Relaxed structures: BaCo2Ga9

One point defect at a time was put into BaCo2Ga9: Ga vacancy (2-fold site); Ga vacancy (10-fold site); H interstitial. The perfect cell has 24 atoms. Its lattice was held, and the atoms relaxed.

BaCo2Ga9 (P6/mmm), relaxed in r2SCAN:
{"group": "P6/mmm", "cell": {"a": 7.835, "c": 3.95}, "sites": [["Ba", "1a", 0, 0, 0], ["Co", "2c", "1/3", "2/3", 0], ["Ga", "3f", 0, 0.5, 0], ["Ga", "6m", 0.2123, 0.4246, 0.5]]}

BaCo2Ga9 (P6/mmm), relaxed in PBEsol:
{"group": "P6/mmm", "cell": {"a": 7.815, "c": 3.909}, "sites": [["Ba", "1a", 0, 0, 0], ["Co", "2c", "1/3", "2/3", 0], ["Ga", "3f", 0, 0.5, 0], ["Ga", "6m", 0.211, 0.4221, 0.5]]}

BaCo2Ga9 (P6/mmm), relaxed in r2SCAN+SOC:
{"group": "P6/mmm", "cell": {"a": 7.836, "c": 3.948}, "sites": [["Ba", "1a", 0, 0, 0], ["Co", "2c", "1/3", "2/3", 0], ["Ga", "3f", 0, 0.5, 0], ["Ga", "6m", 0.2123, 0.4246, 0.5]]}

A neutral Ga vacancy (2-fold site) in BaCo2Ga9 (P6/mmm), 24-atom cell, relaxed in r2SCAN:
{"group": "Cmmm", "cell": {"a": 7.835, "b": 13.57, "c": 7.899}, "sites": [["Ba", "2a", 0, 0, 0], ["Ba", "2d", 0, 0, 0.5], ["Co", "4i", 0, 0.3322, 0], ["Co", "4j", 0, 0.3337, 0.5], ["Ga", "2c", 0, 0.5, 0.5], ["Ga", "4e", 0.25, 0.25, 0], ["Ga", "4f", 0.25, 0.25, 0.5], ["Ga", "8n", 0, 0.2113, 0.2522], ["Ga", "16r", 0.1751, 0.3973, 0.2405]]}

A neutral Ga vacancy (2-fold site) in BaCo2Ga9 (P6/mmm), 24-atom cell, relaxed in PBEsol:
{"group": "Cmmm", "cell": {"a": 7.815, "b": 13.535, "c": 7.818}, "sites": [["Ba", "2a", 0, 0, 0], ["Ba", "2d", 0, 0, 0.5], ["Co", "4i", 0, 0.3329, 0], ["Co", "4j", 0, 0.3338, 0.5], ["Ga", "2c", 0, 0.5, 0.5], ["Ga", "4e", 0.25, 0.25, 0], ["Ga", "4f", 0.25, 0.25, 0.5], ["Ga", "8n", 0, 0.2101, 0.2519], ["Ga", "16r", 0.1769, 0.398, 0.2399]]}

A neutral Ga vacancy (2-fold site) in BaCo2Ga9 (P6/mmm), 24-atom cell, relaxed in r2SCAN+SOC:
{"group": "Cmmm", "cell": {"a": 7.836, "b": 13.572, "c": 7.895}, "sites": [["Ba", "2a", 0, 0, 0], ["Ba", "2d", 0, 0, 0.5], ["Co", "4i", 0, 0.332, 0], ["Co", "4j", 0, 0.3338, 0.5], ["Ga", "2c", 0, 0.5, 0.5], ["Ga", "4e", 0.25, 0.25, 0], ["Ga", "4f", 0.25, 0.25, 0.5], ["Ga", "8n", 0, 0.2113, 0.2524], ["Ga", "16r", 0.175, 0.3974, 0.2405]]}

A neutral Ga vacancy (10-fold site) in BaCo2Ga9 (P6/mmm), 24-atom cell, relaxed in r2SCAN:
{"group": "Amm2", "cell": {"a": 7.899, "b": 7.835, "c": 13.57}, "sites": [["Ba", "4c", 0.2467, 0, 0.0002], ["Co", "4c", 0.252, 0, 0.671], ["Co", "4c", 0.2642, 0, 0.3387], ["Ga", "2a", 0, 0, 0.7882], ["Ga", "2b", 0.5, 0, 0.2135], ["Ga", "2b", 0.5, 0, 0.7914], ["Ga", "4c", 0.2577, 0, 0.5038], ["Ga", "4d", 0, 0.1694, 0.3842], ["Ga", "4d", 0, 0.1727, 0.6015], ["Ga", "4e", 0.5, 0.1837, 0.6113], ["Ga", "4e", 0.5, 0.1895, 0.3965], ["Ga", "8f", 0.2382, 0.2392, 0.2454]]}

A neutral Ga vacancy (10-fold site) in BaCo2Ga9 (P6/mmm), 24-atom cell, relaxed in PBEsol:
{"group": "Amm2", "cell": {"a": 7.818, "b": 7.815, "c": 13.535}, "sites": [["Ba", "4c", 0.2527, 0, 0.0013], ["Co", "4c", 0.2343, 0, 0.6608], ["Co", "4c", 0.2481, 0, 0.3283], ["Ga", "2a", 0, 0, 0.2083], ["Ga", "2a", 0, 0, 0.7879], ["Ga", "2b", 0.5, 0, 0.2102], ["Ga", "4c", 0.242, 0, 0.4956], ["Ga", "4d", 0, 0.1858, 0.3889], ["Ga", "4d", 0, 0.1923, 0.6034], ["Ga", "4e", 0.5, 0.1711, 0.6131], ["Ga", "4e", 0.5, 0.175, 0.3991], ["Ga", "8f", 0.2648, 0.2369, 0.7559]]}

A neutral Ga vacancy (10-fold site) in BaCo2Ga9 (P6/mmm), 24-atom cell, relaxed in r2SCAN+SOC:
{"group": "Amm2", "cell": {"a": 7.895, "b": 7.836, "c": 13.572}, "sites": [["Ba", "4c", 0.2534, 0, 0.0004], ["Co", "4c", 0.2358, 0, 0.3387], ["Co", "4c", 0.2479, 0, 0.671], ["Ga", "2a", 0, 0, 0.2134], ["Ga", "2a", 0, 0, 0.7915], ["Ga", "2b", 0.5, 0, 0.7883], ["Ga", "4c", 0.2424, 0, 0.5037], ["Ga", "4d", 0, 0.1838, 0.6112], ["Ga", "4d", 0, 0.1896, 0.3966], ["Ga", "4e", 0.5, 0.1695, 0.384], ["Ga", "4e", 0.5, 0.1726, 0.6015], ["Ga", "8f", 0.2614, 0.2392, 0.2454]]}

A neutral H interstitial in BaCo2Ga9 (P6/mmm), 24-atom cell, relaxed in r2SCAN:
{"group": "Amm2", "cell": {"a": 7.899, "b": 13.57, "c": 7.835}, "sites": [["Ba", "4c", 0.2491, 0, 0.9998], ["Co", "8f", 0.2492, 0.1661, 0.5096], ["Ga", "4c", 0.2538, 0, 0.501], ["Ga", "4d", 0, 0.1046, 0.3244], ["Ga", "4d", 0, 0.1237, 0.6841], ["Ga", "4d", 0, 0.2083, 0.0013], ["Ga", "4e", 0.5, 0.1046, 0.3247], ["Ga", "4e", 0.5, 0.1062, 0.6894], ["Ga", "4e", 0.5, 0.2117, 0.0065], ["Ga", "8f", 0.255, 0.246, 0.2557], ["H", "2a", 0, 0, 0.7646]]}

A neutral H interstitial in BaCo2Ga9 (P6/mmm), 24-atom cell, relaxed in PBEsol:
{"group": "Amm2", "cell": {"a": 7.818, "b": 13.535, "c": 7.815}, "sites": [["Ba", "4c", 0.2508, 0, 0.9998], ["Co", "8f", 0.2506, 0.1662, 0.5093], ["Ga", "4c", 0.2483, 0, 0.5058], ["Ga", "4d", 0, 0.1031, 0.3239], ["Ga", "4d", 0, 0.1062, 0.6911], ["Ga", "4d", 0, 0.2106, 0.0045], ["Ga", "4e", 0.5, 0.1039, 0.3222], ["Ga", "4e", 0.5, 0.1233, 0.6854], ["Ga", "4e", 0.5, 0.2076, 0.0005], ["Ga", "8f", 0.2447, 0.244, 0.2534], ["H", "2b", 0.5, 0, 0.7709]]}

A neutral H interstitial in BaCo2Ga9 (P6/mmm), 24-atom cell, relaxed in r2SCAN+SOC:
{"group": "Amm2", "cell": {"a": 7.895, "b": 13.572, "c": 7.836}, "sites": [["Ba", "4c", 0.2508, 0, 0.0002], ["Co", "8f", 0.2508, 0.1661, 0.4904], ["Ga", "4c", 0.246, 0, 0.4994], ["Ga", "4d", 0, 0.1047, 0.6755], ["Ga", "4d", 0, 0.1062, 0.3106], ["Ga", "4d", 0, 0.2117, 0.9933], ["Ga", "4e", 0.5, 0.1047, 0.6756], ["Ga", "4e", 0.5, 0.1236, 0.3159], ["Ga", "4e", 0.5, 0.2083, 0.9986], ["Ga", "8f", 0.245, 0.2462, 0.7441], ["H", "2b", 0.5, 0, 0.2354]]}
